Relaxed surfaces of BeB9O16H3 (P1)

Miller indices refer to the conventional cell with roughly a = 10.5 Å, b = 4.2 Å, c = 4.7 Å, alpha = 90.0°, beta = 90.8°, gamma = 90.0°. A slab's termination, or an adsorbate's site, needn't be the most stable one. Unless it was free, the lattice is the bulk crystal's, which may come from another functional.

A (100) slab (9 B, 1 Be, 3 H and 16 O atoms), relaxed in r2SCAN with the first 9 atoms held:
29
Lattice="4.1911 0 0 0.0661 4.6455 0 0 0 22.8167" pbc="T T F"
O 3.581 3.411 10.631
B 2.098 3.123 10.787
O 1.757 1.876 11.211
O 1.493 4.192 11.631
B 4.221 4.062 11.86
O 3.58 0.647 12.095
B 2.175 0.889 12.121
H 4.062 2.137 12.665
O 3.928 3.085 12.953
O 3.497 0.965 6.777
B 2.249 0.592 7.123
O 1.816 3.988 7.125
O 1.444 1.661 7.656
B 4.159 1.369 7.969
B 2.1 2.989 8.074
O 3.554 2.769 8.345
O 3.965 0.467 9.037
B 4.207 3.758 9.297
O 1.466 3.344 9.389
O 1.772 1.146 13.51
H 2.01 3.092 13.784
Be 0.1 3.479 14.453
B 2.082 0.377 14.622
O 1.678 3.604 14.555
O 3.551 0.212 14.961
B 0.144 1.177 15.528
H 2.802 2.426 15.745
O 3.782 2.439 15.711
O 1.441 0.976 15.803

A (101) slab (27 B, 3 Be, 9 H and 48 O atoms), relaxed in r2SCAN with the first 29 atoms held:
87
Lattice="4.1911 0 0 0.0148 11.5653 0 0 0 25.5402" pbc="T T F"
O 3.661 5.275 10.927
B 2.255 5.354 11.157
O 3.618 9.54 11.234
B 2.158 9.89 11.359
O 3.668 2.555 11.714
B 2.225 2.886 11.683
O 1.838 6.594 11.671
O 1.952 11.234 11.754
O 1.854 4.196 11.979
O 1.534 8.9 12.251
H 4.143 5.383 12.518
B 2.179 7.502 12.625
B 0.076 9.088 12.563
O 1.554 1.87 12.679
O 3.662 7.764 12.821
B 2.169 0.48 12.877
B 0.08 2.013 12.897
O 3.642 0.68 13.171
O 4.009 5.519 13.499
O 4.014 9.948 13.624
H 2.177 4.694 13.786
B 0.111 6.922 13.927
O 1.574 7.184 13.949
O 3.991 2.822 14.064
B 0.106 11.203 14.09
O 1.557 0.02 14.178
Be 0.232 4.317 14.472
H 3.2 2.531 14.551
O 1.801 4.332 14.614
H 3.564 4.043 5.729
O 3.198 3.194 5.991
B 2.305 3.335 7.003
O 3.523 7.681 7.213
O 1.852 4.543 7.421
O 3.545 0.585 7.485
O 1.719 2.147 7.491
B 2.254 7.945 7.56
B 2.265 0.95 7.679
O 1.754 9.204 7.667
O 1.454 6.859 7.982
B 4.18 7.111 8.349
O 1.491 11.467 8.329
B 2.127 5.486 8.414
B 4.184 0.043 8.606
O 3.578 5.776 8.607
B 2.12 10.097 8.658
O 3.587 10.256 8.931
O 3.855 3.531 9.29
O 4.065 7.93 9.526
H 2.33 2.974 9.714
B 4.19 4.838 9.685
O 1.501 5.178 9.72
O 4.021 0.837 9.825
B 0.059 9.225 9.87
O 1.508 9.7 9.991
Be 0.204 2.414 10.159
H 3.255 0.561 10.352
O 1.781 2.441 10.366
O 3.72 7.222 15.201
B 2.2 7.341 15.409
O 3.667 11.438 15.449
B 2.201 0.319 15.535
O 1.905 8.612 15.848
O 2.092 1.685 15.867
O 3.708 4.602 15.948
B 2.253 4.831 15.91
H 4.158 6.708 15.915
O 1.815 6.199 16.194
O 1.573 10.902 16.479
B 0.111 11.049 16.758
O 1.606 3.88 16.881
B 2.186 9.503 16.883
B 2.207 2.473 17.077
O 3.686 9.719 17.142
B 0.123 4.138 17.221
O 3.668 2.73 17.45
O 3.944 0.399 17.76
B 0.272 1.632 17.862
B 0.289 8.783 17.904
O 1.567 9.177 18.121
O 1.545 1.907 18.192
O 3.994 7.597 18.241
O 4.113 4.965 18.29
Be 0.602 6.293 18.475
H 2.549 7.101 18.919
H 2.579 5.561 18.961
O 1.994 6.328 19.197

A (201) slab (27 B, 3 Be, 9 H and 48 O atoms), relaxed in r2SCAN with the first 29 atoms held:
87
Lattice="4.1911 0 0 0.0809 14.1572 0 0 0 22.9997" pbc="T T F"
O 4.075 11.755 10.221
B 0.177 13.221 10.212
O 1.64 13.478 10.155
O 3.669 3.878 10.306
B 2.21 4.249 10.321
O 2.003 5.65 10.298
O 1.62 8.026 10.525
B 0.146 8.229 10.691
H 2.243 11.052 10.74
B 2.235 6.759 11.128
O 3.708 7.038 11.349
O 3.793 13.872 11.283
O 1.585 3.57 11.467
Be 0.298 10.896 11.508
B 2.388 14.016 11.479
O 1.89 1.196 11.601
O 4.057 9.349 11.564
O 1.867 10.953 11.639
B 0.127 3.843 11.709
H 3.266 9.215 12.115
B 2.23 2.346 12.241
O 3.713 2.655 12.35
O 4.065 4.979 12.466
B 0.157 6.316 12.537
O 1.623 6.707 12.507
O 1.987 13.156 12.608
B 2.358 11.817 12.717
H 0.003 0.292 12.77
O 3.801 11.51 12.845
O 3.933 8.825 6.766
O 1.592 10.3 6.849
O 3.597 0.961 7.004
O 1.871 2.604 6.967
B 0.262 10.054 7.044
O 1.536 4.95 7.194
B 2.339 1.36 7.258
H 2.203 8.445 7.295
B 0.236 5.102 7.479
O 3.852 6.335 7.466
H 2.875 6.353 7.556
B 2.146 3.747 7.695
O 3.725 10.979 7.746
Be 0.229 7.901 7.85
O 3.663 3.994 7.929
B 2.299 10.936 7.915
O 1.535 0.482 8.018
O 1.82 7.929 8.072
B 0.063 0.75 8.243
O 1.856 12.269 8.162
B 2.261 13.383 8.767
O 3.736 13.708 8.923
O 4.066 1.861 9.146
B 0.135 3.175 9.141
O 1.582 3.597 9.127
B 2.321 8.717 9.247
O 2.035 10.058 9.228
H 4.13 11.378 9.274
O 3.746 8.305 9.388
B 0.161 2.137 13.577
O 1.604 2.495 13.608
O 4.087 0.728 13.677
O 3.725 6.992 13.728
B 2.268 7.379 13.685
O 2.084 8.762 13.653
O 1.685 11.155 13.986
B 0.216 11.349 14.123
H 2.135 13.8 14.156
B 2.272 9.833 14.567
O 3.733 2.857 14.732
O 3.761 10.12 14.804
O 1.625 6.624 14.887
B 2.232 2.977 14.965
O 4.092 12.439 15.041
Be 0.304 14.012 15.087
O 1.88 13.976 15.124
O 1.818 4.284 15.221
B 0.112 6.828 15.151
B 2.408 5.465 15.321
H 3.23 12.326 15.461
H 4.182 2.598 15.57
B 0.374 9.216 15.575
O 3.675 5.694 15.707
O 1.63 9.645 15.819
B 2.482 0.836 15.876
O 4.067 8.017 15.874
O 1.852 2.058 15.969
O 3.708 0.574 16.266

A (001) slab (27 B, 3 Be, 9 H and 48 O atoms), relaxed in r2SCAN with the first 39 atoms held:
87
Lattice="4.1911 0 0 -0.0514 10.4998 0 0 0 28.3595" pbc="T T F"
O 1.44 5.611 11.011
O 1.772 2.138 11.355
H 4.077 0.689 11.645
O 3.873 8.223 12.032
O 3.551 5.012 12.138
B 2.092 5.282 12.392
H 3.083 7.761 12.36
H 2.06 10.049 12.528
O 3.943 0.42 12.597
B 2.113 2.587 12.593
O 1.468 4.017 12.812
O 3.595 2.748 12.878
Be 0.114 9.428 13.005
O 1.684 9.385 13.141
B 0.01 4.065 13.173
O 1.886 6.354 13.294
B 0.045 1.532 13.553
O 1.508 1.764 13.678
O 3.617 9.013 14.417
O 3.948 4.426 14.491
B 2.174 9.33 14.522
B 2.118 6.647 14.649
O 3.661 1.321 14.788
B 2.255 1.301 15.031
O 3.59 6.712 14.998
O 1.503 7.999 15.025
B 0.029 8.043 15.282
O 1.803 10.411 15.318
B 0.039 5.388 15.421
O 1.506 5.703 15.655
O 1.838 2.23 15.999
H 4.143 0.781 16.289
O 3.94 8.315 16.676
O 3.618 5.104 16.782
B 2.158 5.374 17.037
H 3.149 7.853 17.005
O 4.009 0.512 17.242
B 2.179 2.679 17.237
H 2.126 10.141 17.173
H 0.959 1.767 6.444
O 1.861 2.054 6.618
O 3.464 4.991 7.71
B 2.084 2.488 7.905
O 3.841 0.338 7.959
H 2.178 10.03 7.979
O 1.398 3.947 8.129
B 2.196 5.101 8.136
O 3.536 2.669 8.188
O 1.661 9.3 8.421
B 4.121 4.008 8.512
Be 0.151 9.612 8.531
O 1.71 6.235 8.722
B 4.136 1.412 8.84
O 1.453 1.681 8.995
O 3.573 8.867 9.712
B 2.129 9.219 9.829
O 3.944 4.238 9.917
B 2.04 6.575 10.022
O 3.603 1.289 10.147
B 2.201 1.245 10.331
O 3.526 6.6 10.352
O 1.45 7.918 10.387
B -0.028 7.922 10.616
O 1.762 10.31 10.618
B -0.017 5.259 10.764
O 3.655 2.822 17.51
O 1.526 4.092 17.474
Be 0.177 9.474 17.67
B 0.05 4.156 17.776
O 1.751 9.465 17.783
O 2.013 6.484 17.895
B 0.063 1.619 18.179
O 1.545 1.863 18.403
O 3.923 4.535 19.085
O 3.668 9.086 19.101
B 2.229 9.321 19.177
B 2.174 6.7 19.314
B 2.342 1.098 19.364
O 3.641 1.428 19.423
B 0.235 5.628 19.689
O 3.629 6.789 19.739
O 1.574 8.084 19.682
O 1.812 10.48 19.926
O 1.506 5.746 20.115
B 0.125 8.21 20.086
O 0.021 8.501 21.424
H 3.341 8.766 21.726
